Relaxed structures: Im-3m Li(100) on R-3m Pt3Te4(0001)

8 cells of Li(100) on 7 of Pt3Te4(0001), with [010] along [10-10]; the film is strained by +0.7% and −0.4% in the plane and −0.1% along its normal. The learned potential PET-MAD placed the film on the substrate, for up to three pairs of terminations. DFT then relaxed up to 6 Å on each side of the interface, with the rest of the substrate held and the rest of the film rigid, and the same atoms of each slab alone.

The interface (Li56Pt21Te28), relaxed in r2SCAN+rVV10:
105
Lattice="0 6.923 0 -13.9894 -3.4615 0 0 0 34.56" pbc="T T F"
Te -10.004 -1.158 6.811
Te -6.007 -1.158 6.811
Te -12.002 2.303 6.811
Te -8.005 2.303 6.811
Te -4.008 2.303 6.811
Te -0.011 2.303 6.811
Te -2.01 5.765 6.811
Pt -12.002 -2.314 8.215
Pt -10.004 1.148 8.215
Pt -6.007 1.148 8.215
Pt -2.01 1.148 8.215
Pt -8.005 4.609 8.215
Pt -4.008 4.61 8.215
Pt -0.011 4.609 8.215
Te -12.002 -0.003 9.601
Te -8.005 -0.003 9.601
Te -4.008 -0.003 9.601
Te -0.011 -0.003 9.601
Te -10.004 3.458 9.601
Te -6.007 3.458 9.601
Te -2.01 3.458 9.601
Te -0.013 2.288 12.242
Te -9.968 -1.189 12.256
Te -11.967 2.272 12.314
Te -7.974 2.337 12.321
Te -2.025 5.776 12.312
Te -6.018 -1.104 12.414
Te -3.996 2.38 12.353
Pt -11.992 -2.325 13.467
Pt -13.984 1.148 13.481
Pt -9.978 1.126 13.498
Pt -1.999 1.184 13.506
Pt -5.988 1.205 13.567
Pt -7.986 4.623 13.577
Pt -4.008 4.663 13.596
Pt -13.984 3.446 14.9
Pt -10.045 3.393 14.917
Pt -11.98 0.027 14.954
Pt -8.016 0 15.022
Pt -3.973 0.035 14.987
Pt -1.968 3.503 14.968
Pt -5.987 3.522 15.069
Li -5.973 1.129 16.044
Te -10.023 -1.254 16.126
Te -13.963 -1.188 16.111
Te -1.979 5.823 16.32
Te -12.073 2.331 16.448
Te -8.129 2.342 16.408
Te -3.831 2.364 16.529
Te -6.046 -1.24 16.82
Li -10.113 0.925 17.371
Li -0.108 4.38 17.567
Li -13.984 -3.25 17.674
Li -3.874 0.108 17.69
Li -10.102 3.626 17.737
Li -6.175 3.35 17.763
Li -3.666 4.486 17.92
Li -12.033 -1.088 18.432
Li -8.275 -1.083 18.493
Li -1.786 2.235 18.735
Li -8.239 2.093 19.217
Li -12.067 2.232 19.239
Li -1.745 5.844 19.349
Li -5.463 -1.158 19.515
Li -4.725 2.059 19.484
Li -10.249 0.435 20.74
Li -13.769 -2.795 20.806
Li -13.874 0.456 20.764
Li -10.23 4.078 20.794
Li -6.864 3.916 21.004
Li -3.309 4.031 20.996
Li -3.257 0.451 21.096
Li -6.856 0.574 21.147
Li -12.05 -1.19 22.663
Li -8.553 -1.19 22.663
Li -5.056 -1.19 22.663
Li -12.05 2.272 22.663
Li -8.553 2.272 22.663
Li -5.056 2.272 22.663
Li -1.558 2.272 22.663
Li -1.558 5.733 22.663
Li -13.799 -2.916 24.345
Li -13.799 0.545 24.345
Li -10.302 0.545 24.345
Li -6.805 0.545 24.345
Li -3.307 0.545 24.345
Li -10.302 4.007 24.345
Li -6.805 4.007 24.345
Li -3.307 4.007 24.345
Li -12.049 -1.178 26.016
Li -8.552 -1.178 26.016
Li -5.054 -1.178 26.016
Li -12.049 2.283 26.016
Li -8.552 2.283 26.016
Li -5.054 2.283 26.016
Li -1.557 2.283 26.016
Li -1.557 5.745 26.016
Li -13.798 -2.907 27.862
Li -13.798 0.555 27.862
Li -10.301 0.555 27.862
Li -6.803 0.555 27.862
Li -3.306 0.555 27.862
Li -10.301 4.016 27.862
Li -6.803 4.016 27.862
Li -3.306 4.016 27.862

The strained slab of Im-3m Li(100) alone (Li56), relaxed in r2SCAN+rVV10:
56
Lattice="0 6.923 0 -13.9894 -3.4615 0 0 0 24" pbc="T T F"
Li -13.795 -2.933 6.8
Li -13.795 0.529 6.8
Li -10.298 0.529 6.8
Li -6.801 0.529 6.8
Li -3.303 0.529 6.8
Li -10.298 3.99 6.8
Li -6.801 3.99 6.8
Li -3.303 3.99 6.8
Li -12.047 -1.205 8.646
Li -8.549 -1.205 8.646
Li -5.052 -1.205 8.646
Li -12.047 2.257 8.646
Li -8.549 2.257 8.646
Li -5.052 2.257 8.646
Li -1.555 2.257 8.646
Li -1.555 5.718 8.646
Li -13.796 -2.942 10.318
Li -13.796 0.52 10.318
Li -10.299 0.52 10.318
Li -6.801 0.52 10.318
Li -3.304 0.52 10.318
Li -10.299 3.981 10.318
Li -6.801 3.981 10.318
Li -3.304 3.981 10.318
Li -12.047 -1.215 12.001
Li -8.55 -1.215 12.001
Li -5.053 -1.215 12.001
Li -12.047 2.246 12.001
Li -8.55 2.246 12.001
Li -5.053 2.246 12.001
Li -1.555 2.246 12.001
Li -1.555 5.708 12.001
Li -13.796 -2.942 13.683
Li -13.796 0.52 13.683
Li -10.299 0.52 13.683
Li -6.802 0.52 13.683
Li -3.304 0.52 13.683
Li -10.299 3.981 13.683
Li -6.802 3.981 13.683
Li -3.304 3.981 13.683
Li -12.046 -1.204 15.354
Li -8.549 -1.204 15.354
Li -5.051 -1.204 15.354
Li -12.046 2.258 15.354
Li -8.549 2.258 15.354
Li -5.051 2.258 15.354
Li -1.554 2.258 15.354
Li -1.554 5.719 15.354
Li -13.795 -2.932 17.2
Li -13.795 0.529 17.2
Li -10.298 0.529 17.2
Li -6.8 0.529 17.2
Li -3.303 0.529 17.2
Li -10.298 3.991 17.2
Li -6.8 3.991 17.2
Li -3.303 3.991 17.2

The interface (Li56Pt21Te28), relaxed in r2SCAN+rVV10:
105
Lattice="0 6.923 0 -13.9894 -3.4615 0 0 0 34.56" pbc="T T F"
Te -13.988 -1.156 6.847
Te -9.991 -1.156 6.847
Te -5.994 -1.156 6.847
Te -11.989 2.305 6.847
Te -7.992 2.305 6.847
Te -3.995 2.305 6.847
Te -1.997 5.767 6.847
Pt -11.989 -2.31 8.051
Pt -13.987 1.151 8.051
Pt -9.99 1.151 8.051
Pt -5.993 1.151 8.051
Pt -1.996 1.151 8.051
Pt -7.992 4.613 8.051
Pt -3.995 4.613 8.051
Pt -11.987 -0.001 9.524
Pt -7.99 -0.001 9.524
Pt -3.993 -0.001 9.524
Pt -13.986 3.46 9.524
Pt -9.989 3.46 9.524
Pt -5.992 3.46 9.524
Pt -1.995 3.46 9.524
Te -13.985 -1.153 10.753
Te -9.988 -1.153 10.753
Te -5.991 -1.153 10.753
Te -11.986 2.308 10.753
Te -7.989 2.308 10.753
Te -3.992 2.308 10.753
Te -1.994 5.77 10.753
Te -12.014 -2.294 13.33
Te -13.966 1.167 13.331
Te -9.962 1.16 13.328
Te -5.992 1.165 13.328
Te -2.021 1.156 13.338
Te -8.012 4.606 13.309
Te -3.971 4.607 13.311
Pt -11.995 0 14.715
Pt -8 -0.004 14.705
Pt -3.989 -0.007 14.707
Pt -13.983 3.46 14.725
Pt -9.97 3.468 14.707
Pt -5.994 3.468 14.695
Pt -2.017 3.468 14.712
Te -5.998 -1.136 16.111
Te -10.01 -1.13 16.221
Te -11.885 2.299 16.212
Te -0.113 2.298 16.234
Te -1.987 5.795 16.237
Te -4.054 2.244 16.323
Te -7.942 2.254 16.32
Li -12.232 0.056 17.488
Li -13.716 3.523 17.514
Li -9.871 3.543 17.503
Li -2.131 3.544 17.5
Li -5.992 3.596 17.473
Li -6.006 0.821 17.892
Li -9.476 0.741 18.008
Li -2.455 0.78 18.012
Li -4.216 5.495 18.83
Li -7.742 -1.45 18.859
Li -11.63 2.221 19.194
Li -0.321 2.26 19.185
Li -11.055 -1.542 19.287
Li -7.799 2.415 19.263
Li -4.185 2.409 19.255
Li -0.929 5.375 19.281
Li -5.989 0.426 20.843
Li -9.449 0.428 20.925
Li -2.516 0.434 20.924
Li -5.975 3.954 20.929
Li -13.116 -3.086 21.006
Li -12.847 0.384 21.022
Li -9.524 3.785 21.015
Li -2.452 3.781 21.007
Li -11.23 -1.333 22.736
Li -7.733 -1.333 22.736
Li -11.23 2.129 22.736
Li -7.733 2.128 22.736
Li -4.235 2.128 22.736
Li -0.738 2.129 22.736
Li -4.235 5.59 22.736
Li -0.738 5.59 22.736
Li -12.979 -3.059 24.418
Li -12.979 0.402 24.418
Li -9.482 0.402 24.418
Li -5.984 0.402 24.418
Li -2.487 0.402 24.418
Li -9.482 3.864 24.418
Li -5.984 3.864 24.418
Li -2.487 3.864 24.418
Li -11.229 -1.321 26.089
Li -7.731 -1.321 26.089
Li -11.229 2.14 26.089
Li -7.731 2.14 26.089
Li -4.234 2.14 26.089
Li -0.737 2.14 26.089
Li -4.234 5.602 26.089
Li -0.737 5.601 26.089
Li -12.978 -3.05 27.935
Li -12.978 0.412 27.935
Li -9.48 0.412 27.935
Li -5.983 0.412 27.935
Li -2.486 0.412 27.935
Li -9.48 3.873 27.935
Li -5.983 3.873 27.935
Li -2.486 3.873 27.935
